Relaxed structures: C2/m ZnV2O6(10-1) on Fm-3m Na2Te(111)

3 cells of ZnV2O6(10-1) on 4 of Na2Te(111), with [101] along [1-21]; the film is strained by −1.4% and −2.6% in the plane and +2.5% along its normal. The learned potential PET-MAD placed the film on the substrate, for up to three pairs of terminations. DFT then relaxed up to 6 Å on each side of the interface, with the rest of the substrate held and the rest of the film rigid, and the same atoms of each slab alone.

The interface (40 Na, 108 O, 20 Te, 36 V and 18 Zn atoms), relaxed in r2SCAN+rVV10:
222
Lattice="0 8.8469 0 -10.2155 0 0 0 0 51.84" pbc="T T F"
Na -7.659 1.477 6.638
Na -2.552 1.477 6.638
Na -10.213 5.901 6.638
Na -5.106 5.901 6.638
Te -10.211 2.951 7.507
Te -5.104 2.951 7.507
Te -7.657 7.375 7.507
Te -2.55 7.375 7.507
Na -10.208 0.006 8.607
Na -5.101 0.006 8.607
Na -7.655 4.429 8.607
Na -2.547 4.429 8.607
Na -5.112 2.945 10.67
Na -0.004 2.945 10.67
Na -7.666 7.369 10.67
Na -2.558 7.369 10.67
Te -5.108 0 11.718
Te 0 0 11.718
Te -7.662 4.423 11.718
Te -2.554 4.423 11.718
Na -7.662 1.474 12.761
Na -2.554 1.474 12.761
Na -5.108 5.898 12.761
Na 0 5.898 12.761
Na -5.108 0 14.846
Na 0 0 14.846
Na -7.662 4.423 14.846
Na -2.554 4.423 14.846
Te -7.662 1.474 15.889
Te -2.554 1.474 15.889
Te -5.108 5.898 15.889
Te 0 5.898 15.889
Na -5.108 2.949 16.931
Na 0 2.949 16.931
Na -7.662 7.372 16.931
Na -2.554 7.372 16.931
Na -7.662 1.474 19.017
Na -2.554 1.474 19.017
Na -5.108 5.898 19.017
Na 0 5.898 19.017
Te -5.108 2.949 20.059
Te 0 2.949 20.059
Te -7.662 7.372 20.059
Te -2.554 7.372 20.059
Na -5.087 0.028 21.124
Na -7.657 4.413 21.12
Na -0.024 8.845 21.098
Na -2.541 4.413 21.16
Na -7.657 7.413 23.106
Na -10.167 2.926 23.197
Na -5.061 3.043 23.287
Na -2.588 7.28 23.307
Te -10.164 0.019 24.174
Te -5.121 0.105 24.215
Te -2.429 4.319 24.338
Te -7.685 4.393 24.252
Na -2.443 1.226 25.449
Na -10.001 6.11 25.446
Na -7.695 1.399 25.463
Na -5.846 6.383 25.642
O -7.822 6.85 27.227
O -4.432 6.822 27.348
O -1.093 6.835 27.302
O -9.597 4.868 27.437
O -6.102 4.885 27.459
O -2.769 4.886 27.622
O -7.543 0.595 27.78
O -1.46 0.589 27.8
O -4.456 0.58 28.018
V -7.851 4.902 27.991
V -1.066 4.907 28.136
O -7.81 3.114 28.249
V -4.455 4.851 28.182
O -4.449 3.098 28.418
O -1.068 3.128 28.416
Zn -6.103 1.96 28.451
Zn -2.773 2.01 28.537
V -7.825 7.957 28.492
V -1.123 7.968 28.525
V -4.459 7.873 28.637
Zn -9.532 2.392 28.665
O -9.568 7.959 29.012
O -6.176 7.665 29.215
O -2.764 7.643 29.259
O -7.905 5.518 29.516
O -0.967 5.574 29.635
O -4.511 5.541 29.683
O -9.566 1.499 30.373
O -6.167 1.477 30.369
O -2.769 1.45 30.405
O -7.879 8.338 30.656
O -4.472 8.276 30.741
O -1.045 8.325 30.668
O -2.743 3.974 31.25
O -9.551 3.988 31.262
O -6.205 3.978 31.258
V -6.188 8.139 31.316
V -2.75 8.133 31.32
V -9.566 8.189 31.285
Zn -7.874 5.284 31.532
Zn -4.47 5.261 31.6
Zn -1.049 5.29 31.581
V -9.568 2.412 31.806
V -6.171 2.396 31.777
V -2.762 2.401 31.793
O -6.224 6.55 31.836
O -9.546 6.579 31.761
O -2.729 6.548 31.854
O -7.872 2.209 32.373
O -4.469 2.237 32.365
O -1.053 2.224 32.373
O -9.572 0.212 32.725
O -6.167 0.212 32.725
O -2.762 0.212 32.725
O -7.87 4.84 33.502
O -4.465 4.84 33.502
O -1.059 4.84 33.502
O -9.573 2.836 33.876
O -6.167 2.836 33.876
O -2.762 2.836 33.876
O -7.87 7.36 34.391
O -4.465 7.36 34.391
O -1.06 7.36 34.391
V -7.87 2.668 34.472
V -4.465 2.668 34.472
V -1.06 2.668 34.472
Zn -9.572 8.638 34.689
Zn -6.167 8.638 34.689
Zn -2.762 8.638 34.689
V -7.87 5.762 34.907
V -4.465 5.762 34.907
V -1.06 5.762 34.907
O -7.87 1.069 34.989
O -4.465 1.069 34.989
O -1.059 1.069 34.989
O -9.572 5.594 35.504
O -6.167 5.594 35.504
O -2.762 5.594 35.504
O -7.87 3.591 35.877
O -4.465 3.591 35.877
O -1.06 3.591 35.877
O -9.572 8.218 36.654
O -6.167 8.218 36.654
O -2.762 8.218 36.654
O -7.87 6.214 37.028
O -4.465 6.214 37.028
O -1.06 6.214 37.028
O -9.573 1.891 37.543
O -6.168 1.891 37.543
O -2.762 1.891 37.543
V -9.573 6.046 37.624
V -6.168 6.046 37.624
V -2.763 6.046 37.624
Zn -7.87 3.17 37.841
Zn -4.465 3.17 37.841
Zn -1.059 3.17 37.841
V -9.572 0.293 38.059
V -6.167 0.293 38.059
V -2.762 0.293 38.059
O -9.572 4.448 38.141
O -6.167 4.448 38.141
O -2.762 4.448 38.141
O -7.87 0.125 38.656
O -4.465 0.125 38.656
O -1.06 0.125 38.656
O -9.572 6.969 39.029
O -6.167 6.969 39.029
O -2.762 6.969 39.029
O -7.87 2.749 39.805
O -4.465 2.749 39.805
O -1.059 2.749 39.805
O -9.572 0.758 40.172
O -6.167 0.758 40.172
O -2.762 0.758 40.172
O -7.869 5.263 40.695
O -4.464 5.263 40.695
O -1.059 5.263 40.695
V -7.87 0.571 40.759
V -4.465 0.571 40.759
V -1.06 0.571 40.759
Zn -9.573 6.545 40.977
Zn -6.168 6.545 40.977
Zn -2.763 6.545 40.977
V -7.87 3.676 41.213
V -4.465 3.676 41.213
V -1.06 3.676 41.213
O -7.869 7.832 41.257
O -4.464 7.832 41.257
O -1.059 7.832 41.257
O -9.573 3.482 41.8
O -6.167 3.482 41.8
O -2.762 3.482 41.8
O -7.868 1.461 42.178
O -4.463 1.461 42.178
O -1.057 1.461 42.178
O -9.57 6.288 42.934
O -6.165 6.288 42.934
O -2.76 6.288 42.934
O -7.869 4.088 43.314
O -4.464 4.088 43.314
O -1.059 4.088 43.314
V -9.571 3.89 43.946
V -6.166 3.89 43.946
V -2.76 3.89 43.946
Zn -7.871 0.982 44.089
Zn -4.466 0.982 44.089
Zn -1.061 0.982 44.089
O -9.575 8.671 44.235
O -6.17 8.671 44.235
O -2.764 8.671 44.235
V -9.571 6.928 44.455
V -6.166 6.928 44.455
V -2.761 6.928 44.455
O -9.57 2.32 44.552
O -6.165 2.32 44.552
O -2.759 2.32 44.552
O -7.871 6.911 45.071
O -4.466 6.911 45.071
O -1.06 6.911 45.071
O -9.572 4.938 45.209
O -6.167 4.938 45.209
O -2.762 4.938 45.209

The strained slab of C2/m ZnV2O6(10-1) alone (108 O, 36 V and 18 Zn atoms), relaxed in r2SCAN+rVV10:
162
Lattice="0 8.8469 0 -10.2155 0 0 0 0 32" pbc="T T F"
O -7.96 6.814 7.061
O -4.554 6.815 7.061
O -1.149 6.813 7.061
O -9.719 4.853 7.168
O -6.314 4.854 7.167
O -2.909 4.853 7.168
O -7.746 0.583 7.679
O -4.34 0.584 7.678
O -0.931 0.581 7.677
V -7.926 4.884 7.795
V -4.521 4.885 7.795
V -1.115 4.883 7.795
O -8.12 3.121 8.02
O -4.716 3.122 8.021
O -1.31 3.12 8.02
Zn -9.81 2.056 8.185
Zn -6.407 2.057 8.186
Zn -3.002 2.058 8.187
V -7.851 7.892 8.317
V -4.445 7.893 8.317
V -1.039 7.891 8.317
O -9.562 7.688 8.956
O -6.157 7.69 8.955
O -2.751 7.69 8.955
O -7.872 5.491 9.327
O -4.467 5.491 9.327
O -1.062 5.49 9.327
O -9.577 1.475 10.067
O -6.172 1.475 10.068
O -2.767 1.475 10.068
O -7.866 8.287 10.444
O -4.461 8.287 10.444
O -1.056 8.287 10.444
O -6.17 3.95 10.99
O -9.575 3.95 10.99
O -2.765 3.95 10.99
V -9.57 8.097 11.041
V -6.164 8.097 11.041
V -2.759 8.097 11.041
Zn -7.87 5.22 11.284
Zn -4.465 5.22 11.284
Zn -1.06 5.22 11.284
V -9.569 2.359 11.49
V -6.164 2.358 11.49
V -2.759 2.359 11.49
O -9.569 6.511 11.565
O -6.164 6.511 11.564
O -2.759 6.512 11.564
O -7.868 2.187 12.08
O -4.463 2.187 12.08
O -1.058 2.187 12.08
O -9.57 0.185 12.445
O -6.165 0.185 12.445
O -2.76 0.185 12.445
O -7.867 4.812 13.222
O -4.462 4.812 13.222
O -1.057 4.812 13.222
O -9.57 2.808 13.596
O -6.165 2.808 13.596
O -2.76 2.808 13.596
O -7.868 7.332 14.111
O -4.463 7.332 14.111
O -1.058 7.332 14.111
V -7.868 2.64 14.192
V -4.463 2.64 14.192
V -1.058 2.64 14.192
Zn -9.57 8.611 14.409
Zn -6.165 8.611 14.409
Zn -2.76 8.611 14.409
V -7.868 5.734 14.627
V -4.462 5.734 14.627
V -1.057 5.734 14.627
O -7.867 1.042 14.709
O -4.462 1.042 14.709
O -1.057 1.042 14.709
O -9.57 5.566 15.224
O -6.165 5.566 15.224
O -2.76 5.566 15.224
O -7.868 3.563 15.597
O -4.462 3.563 15.597
O -1.057 3.563 15.597
O -9.57 8.19 16.373
O -6.165 8.19 16.373
O -2.76 8.19 16.373
O -7.868 6.187 16.748
O -4.463 6.187 16.748
O -1.057 6.187 16.748
O -9.57 1.864 17.263
O -6.165 1.864 17.263
O -2.76 1.864 17.263
V -9.571 6.018 17.344
V -6.165 6.018 17.344
V -2.76 6.018 17.344
Zn -7.867 3.142 17.561
Zn -4.462 3.142 17.561
Zn -1.057 3.142 17.561
V -9.57 0.265 17.779
V -6.165 0.265 17.779
V -2.76 0.265 17.779
O -9.57 4.42 17.861
O -6.165 4.42 17.861
O -2.76 4.42 17.861
O -7.868 0.097 18.376
O -4.462 0.097 18.376
O -1.057 0.097 18.376
O -9.57 6.941 18.749
O -6.165 6.941 18.749
O -2.76 6.941 18.749
O -7.867 2.721 19.525
O -4.462 2.721 19.525
O -1.057 2.721 19.525
O -9.57 0.731 19.892
O -6.165 0.731 19.892
O -2.76 0.731 19.892
O -7.867 5.235 20.415
O -4.462 5.235 20.415
O -1.056 5.235 20.415
V -7.868 0.543 20.479
V -4.463 0.543 20.479
V -1.057 0.543 20.479
Zn -9.571 6.517 20.697
Zn -6.165 6.517 20.697
Zn -2.76 6.517 20.697
V -7.868 3.648 20.933
V -4.463 3.648 20.933
V -1.058 3.648 20.933
O -7.867 7.804 20.977
O -4.462 7.804 20.977
O -1.056 7.804 20.977
O -9.57 3.454 21.52
O -6.165 3.454 21.52
O -2.76 3.454 21.52
O -7.865 1.433 21.898
O -4.46 1.433 21.898
O -1.055 1.433 21.898
O -9.568 6.26 22.654
O -6.163 6.26 22.654
O -2.758 6.26 22.654
O -7.867 4.06 23.034
O -4.462 4.06 23.034
O -1.056 4.06 23.034
V -9.568 3.862 23.666
V -6.163 3.862 23.666
V -2.758 3.862 23.666
Zn -7.869 0.955 23.809
Zn -4.464 0.955 23.809
Zn -1.059 0.955 23.809
O -9.573 8.643 23.955
O -6.167 8.643 23.955
O -2.762 8.643 23.955
V -9.569 6.9 24.175
V -6.163 6.9 24.175
V -2.758 6.9 24.175
O -9.567 2.292 24.271
O -6.162 2.292 24.271
O -2.757 2.292 24.271
O -7.869 6.883 24.791
O -4.463 6.883 24.791
O -1.058 6.883 24.791
O -9.57 4.91 24.93
O -6.165 4.91 24.93
O -2.76 4.91 24.93
